Relaxed structures: Hf2ZrGa3Al6

Hydrostatic pressure was applied to Hf2ZrGa3Al6. The atoms and the lattice relaxed at each pressure.

Hf2ZrGa3Al6 (Fmmm), relaxed in rMS-RPBEl (VASP):
{"group": "Fmmm", "cell": {"a": 5.524, "b": 9.094, "c": 16.593}, "sites": [["Al", "8f", 0.25, 0.25, 0.25], ["Al", "16j", 0.25, 0.25, 0.0836], ["Ga", "4b", 0, 0, 0.5], ["Ga", "8i", 0, 0, 0.1683], ["Hf", "8i", 0, 0, 0.3338], ["Zr", "4a", 0, 0, 0]]}

Hf2ZrGa3Al6 (Fmmm), relaxed in HISS+SOC (our DFT code):
{"group": "Fmmm", "cell": {"a": 5.496, "b": 9.055, "c": 16.507}, "sites": [["Al", "8f", 0.25, 0.25, 0.25], ["Al", "16j", 0.25, 0.25, 0.0836], ["Ga", "4b", 0, 0, 0.5], ["Ga", "8i", 0, 0, 0.1668], ["Hf", "8i", 0, 0, 0.3332], ["Zr", "4a", 0, 0, 0]]}

Hf2ZrGa3Al6 (Fmmm), at 2 GPa, relaxed in r2SCAN (our DFT code):
{"group": "Fmmm", "cell": {"a": 5.475, "b": 8.994, "c": 16.44}, "sites": [["Al", "8f", 0.25, 0.25, 0.25], ["Al", "16j", 0.25, 0.25, 0.0837], ["Ga", "4b", 0, 0, 0.5], ["Ga", "8i", 0, 0, 0.167], ["Hf", "8i", 0, 0, 0.3333], ["Zr", "4a", 0, 0, 0]]}

Hf2ZrGa3Al6 (Fmmm), at 2 GPa, relaxed in PBEsol (our DFT code):
{"group": "Fmmm", "cell": {"a": 5.455, "b": 8.957, "c": 16.381}, "sites": [["Al", "8f", 0.25, 0.25, 0.25], ["Al", "16j", 0.25, 0.25, 0.0836], ["Ga", "4b", 0, 0, 0.5], ["Ga", "8i", 0, 0, 0.1669], ["Hf", "8i", 0, 0, 0.3333], ["Zr", "4a", 0, 0, 0]]}

Hf2ZrGa3Al6 (Fmmm), at 2 GPa, relaxed in rMS-RPBEl (VASP):
{"group": "Fmmm", "cell": {"a": 5.494, "b": 9.036, "c": 16.502}, "sites": [["Al", "8f", 0.25, 0.25, 0.25], ["Al", "16j", 0.25, 0.25, 0.0836], ["Ga", "4b", 0, 0, 0.5], ["Ga", "8i", 0, 0, 0.1683], ["Hf", "8i", 0, 0, 0.3337], ["Zr", "4a", 0, 0, 0]]}

Hf2ZrGa3Al6 (Fmmm), at 2 GPa, relaxed in HISS+SOC (our DFT code):
{"group": "Fmmm", "cell": {"a": 5.468, "b": 9.0, "c": 16.421}, "sites": [["Al", "8f", 0.25, 0.25, 0.25], ["Al", "16j", 0.25, 0.25, 0.0836], ["Ga", "4b", 0, 0, 0.5], ["Ga", "8i", 0, 0, 0.1668], ["Hf", "8i", 0, 0, 0.3332], ["Zr", "4a", 0, 0, 0]]}

Hf2ZrGa3Al6 (Fmmm), at 4 GPa, relaxed in r2SCAN (our DFT code):
{"group": "Fmmm", "cell": {"a": 5.448, "b": 8.94, "c": 16.358}, "sites": [["Al", "8f", 0.25, 0.25, 0.25], ["Al", "16j", 0.25, 0.25, 0.0837], ["Ga", "4b", 0, 0, 0.5], ["Ga", "8i", 0, 0, 0.167], ["Hf", "8i", 0, 0, 0.3333], ["Zr", "4a", 0, 0, 0]]}

Hf2ZrGa3Al6 (Fmmm), at 4 GPa, relaxed in PBEsol (our DFT code):
{"group": "Fmmm", "cell": {"a": 5.429, "b": 8.901, "c": 16.3}, "sites": [["Al", "8f", 0.25, 0.25, 0.25], ["Al", "16j", 0.25, 0.25, 0.0836], ["Ga", "4b", 0, 0, 0.5], ["Ga", "8i", 0, 0, 0.1669], ["Hf", "8i", 0, 0, 0.3333], ["Zr", "4a", 0, 0, 0]]}

Hf2ZrGa3Al6 (Fmmm), at 4 GPa, relaxed in rMS-RPBEl (VASP):
{"group": "Fmmm", "cell": {"a": 5.466, "b": 8.98, "c": 16.416}, "sites": [["Al", "8f", 0.25, 0.25, 0.25], ["Al", "16j", 0.25, 0.25, 0.0836], ["Ga", "4b", 0, 0, 0.5], ["Ga", "8i", 0, 0, 0.1684], ["Hf", "8i", 0, 0, 0.3337], ["Zr", "4a", 0, 0, 0]]}

Hf2ZrGa3Al6 (Fmmm), at 4 GPa, relaxed in HISS+SOC (our DFT code):
{"group": "Fmmm", "cell": {"a": 5.441, "b": 8.948, "c": 16.341}, "sites": [["Al", "8f", 0.25, 0.25, 0.25], ["Al", "16j", 0.25, 0.25, 0.0836], ["Ga", "4b", 0, 0, 0.5], ["Ga", "8i", 0, 0, 0.1668], ["Hf", "8i", 0, 0, 0.3332], ["Zr", "4a", 0, 0, 0]]}

Hf2ZrGa3Al6 (Fmmm), at 6 GPa, relaxed in r2SCAN (our DFT code):
{"group": "Fmmm", "cell": {"a": 5.422, "b": 8.89, "c": 16.282}, "sites": [["Al", "8f", 0.25, 0.25, 0.25], ["Al", "16j", 0.25, 0.25, 0.0837], ["Ga", "4b", 0, 0, 0.5], ["Ga", "8i", 0, 0, 0.167], ["Hf", "8i", 0, 0, 0.3333], ["Zr", "4a", 0, 0, 0]]}

Hf2ZrGa3Al6 (Fmmm), at 6 GPa, relaxed in PBEsol (our DFT code):
{"group": "Fmmm", "cell": {"a": 5.403, "b": 8.852, "c": 16.222}, "sites": [["Al", "8f", 0.25, 0.25, 0.25], ["Al", "16j", 0.25, 0.25, 0.0836], ["Ga", "4b", 0, 0, 0.5], ["Ga", "8i", 0, 0, 0.1669], ["Hf", "8i", 0, 0, 0.3333], ["Zr", "4a", 0, 0, 0]]}

Hf2ZrGa3Al6 (Fmmm), at 6 GPa, relaxed in rMS-RPBEl (VASP):
{"group": "Fmmm", "cell": {"a": 5.441, "b": 8.926, "c": 16.335}, "sites": [["Al", "8f", 0.25, 0.25, 0.25], ["Al", "16j", 0.25, 0.25, 0.0836], ["Ga", "4b", 0, 0, 0.5], ["Ga", "8i", 0, 0, 0.1681], ["Hf", "8i", 0, 0, 0.3337], ["Zr", "4a", 0, 0, 0]]}

Hf2ZrGa3Al6 (Fmmm), at 6 GPa, relaxed in HISS+SOC (our DFT code):
{"group": "Fmmm", "cell": {"a": 5.417, "b": 8.899, "c": 16.265}, "sites": [["Al", "8f", 0.25, 0.25, 0.25], ["Al", "16j", 0.25, 0.25, 0.0836], ["Ga", "4b", 0, 0, 0.5], ["Ga", "8i", 0, 0, 0.1668], ["Hf", "8i", 0, 0, 0.3332], ["Zr", "4a", 0, 0, 0]]}

Hf2ZrGa3Al6 (Fmmm), at 6 GPa, relaxed in HSE06 (our DFT code):
{"group": "Fmmm", "cell": {"a": 5.432, "b": 8.918, "c": 16.312}, "sites": [["Al", "8f", 0.25, 0.25, 0.25], ["Al", "16j", 0.25, 0.25, 0.0835], ["Ga", "4b", 0, 0, 0.5], ["Ga", "8i", 0, 0, 0.1667], ["Hf", "8i", 0, 0, 0.3331], ["Zr", "4a", 0, 0, 0]]}
